Relaxed structures from a DFT study of Cu on Zn's site next to interstitial H in ZnO (P63mc)

They can include metastable forms, forms that only their symmetry keeps from distorting, and reference structures, such as a clean host or a free molecule. Many lattices were held, and may come from another functional. Learned potentials proposed many of the starting structures, and made any amorphous part.

A supercell with the defect (1 Cu, 1 H, 70 O and 69 Zn atoms, charge +1, net moment 1 μB), relaxed in HSE06:
141
Lattice="0 11.2078 -5.2115 8.0885 -8.4059 -5.2115 -8.0885 -8.4059 -5.2115" pbc="T T T"
O 0.007 -9.334 -13.671
O -0.003 -3.733 -13.65
Zn 0.027 -7.456 -13.09
Zn -1.62 -4.663 -13.018
Zn 1.619 -4.64 -13.03
Zn -3.227 -1.872 -13.031
Zn 0.002 -1.859 -13.022
Zn 3.232 -1.852 -13.02
O -0.005 -13.061 -11.055
O -1.615 -10.26 -11.051
O 1.614 -10.262 -11.058
O 0.022 -7.456 -11.116
O 3.229 -7.468 -11.075
O 1.618 -4.678 -11.069
O -3.224 -1.877 -11.053
O -1.561 0.911 -11.069
O 1.619 0.921 -11.063
O 4.806 0.915 -11.066
O -3.225 -7.472 -11.043
O -1.607 -4.676 -11.049
O 0.008 -1.879 -11.048
O 3.222 -1.877 -11.049
O -4.765 0.89 -11.014
Zn -0.043 -14.907 -10.403
Zn -1.621 -12.127 -10.427
Zn 1.606 -12.122 -10.424
Zn 0.004 -9.316 -10.445
Zn -1.596 -6.545 -10.438
Zn 1.622 -6.537 -10.423
Zn -3.223 -3.746 -10.429
Zn 0.007 -3.74 -10.418
Zn 3.229 -3.739 -10.421
Zn -4.846 -0.989 -10.406
Zn -1.604 -0.952 -10.419
Zn 1.614 -0.937 -10.413
Zn 4.832 -0.947 -10.42
Zn -3.1 1.865 -10.413
Zn 0.032 1.867 -10.418
Zn 3.206 1.867 -10.419
Zn 6.315 1.921 -10.401
Cu -5.858 2.227 -10.366
O -6.418 1.898 -8.581
O 0.005 -9.328 -8.468
O 3.228 -9.332 -8.459
O -1.611 -6.543 -8.457
O 1.618 -6.535 -8.452
O -6.475 -3.733 -8.458
O -3.228 -3.733 -8.453
O -3.219 1.866 -8.45
O 6.48 1.873 -8.455
O -1.618 4.658 -8.457
O -1.616 -12.144 -8.45
O 1.616 -12.141 -8.45
O -3.234 -9.343 -8.429
O -4.852 -6.535 -8.432
O 4.846 -6.533 -8.448
O 0.006 -3.733 -8.439
O 3.235 -3.73 -8.444
O 6.47 -3.729 -8.447
O -4.852 -0.941 -8.442
O -1.608 -0.933 -8.44
O 1.621 -0.932 -8.433
O 4.856 -0.931 -8.444
O 0.013 1.865 -8.441
O 3.244 1.863 -8.441
O -4.845 4.681 -8.45
O 1.62 4.662 -8.447
O 4.856 4.668 -8.45
Zn -4.836 -10.29 -7.823
Zn -1.597 -10.276 -7.838
Zn 1.614 -10.27 -7.83
Zn 4.833 -10.274 -7.834
Zn -3.226 -7.468 -7.827
Zn 0.006 -7.471 -7.819
Zn 3.232 -7.471 -7.819
Zn -4.85 -4.653 -7.838
Zn -1.613 -4.674 -7.832
Zn 1.623 -4.67 -7.818
Zn 4.85 -4.664 -7.82
Zn -6.468 -1.875 -7.814
Zn -3.223 -1.871 -7.823
Zn 0.009 -1.868 -7.805
Zn 3.238 -1.866 -7.809
Zn 6.467 -1.864 -7.811
Zn -4.826 0.918 -7.824
Zn -1.598 0.931 -7.809
Zn 1.628 0.932 -7.802
Zn 4.857 0.93 -7.806
Zn -3.232 3.736 -7.816
Zn 0.001 3.732 -7.821
Zn 3.24 3.731 -7.821
Zn -1.633 6.523 -7.836
Zn 1.618 6.525 -7.834
O -4.845 -4.605 -5.86
O -1.662 6.497 -5.857
O -0.216 9.212 -5.897
O -3.25 -7.48 -5.837
O 0 -7.477 -5.842
O 3.235 -7.476 -5.84
O 6.464 -7.465 -5.844
O -6.463 -7.365 -5.805
O -1.623 -4.675 -5.849
O 1.624 -4.674 -5.838
O 4.853 -4.66 -5.841
O 0.007 -1.866 -5.813
O 3.237 -1.863 -5.823
O -3.231 -1.846 -5.847
O -1.615 0.945 -5.834
O 1.624 0.934 -5.818
O -3.253 3.722 -5.845
O -0.004 3.735 -5.841
O 3.245 3.73 -5.841
O 1.618 6.529 -5.849
H 0.539 9.638 -5.477
Zn -1.609 -6.537 -5.221
Zn 1.618 -6.541 -5.215
Zn 4.835 -6.518 -5.215
Zn -4.786 -6.414 -5.201
Zn 0 -3.752 -5.233
Zn -3.216 -3.703 -5.22
Zn 3.235 -3.734 -5.211
Zn -4.857 -0.929 -5.222
Zn -1.62 -0.92 -5.225
Zn 1.628 -0.929 -5.197
Zn 4.857 -0.931 -5.203
Zn -3.244 1.861 -5.213
Zn 0.004 1.871 -5.209
Zn 3.248 1.868 -5.206
Zn -1.639 4.633 -5.212
Zn 1.624 4.646 -5.223
Zn -0.037 7.303 -5.193
O -0.006 -3.756 -3.244
O -3.238 -3.734 -3.244
O 3.235 -3.738 -3.224
O -1.633 -0.926 -3.238
O 1.622 -0.932 -3.182
O -0.002 1.87 -3.224
Zn -0.02 -1.882 -2.728
Zn -1.628 0.944 -2.617
Zn 1.613 0.958 -2.613
Zn -0.003 3.746 -2.609
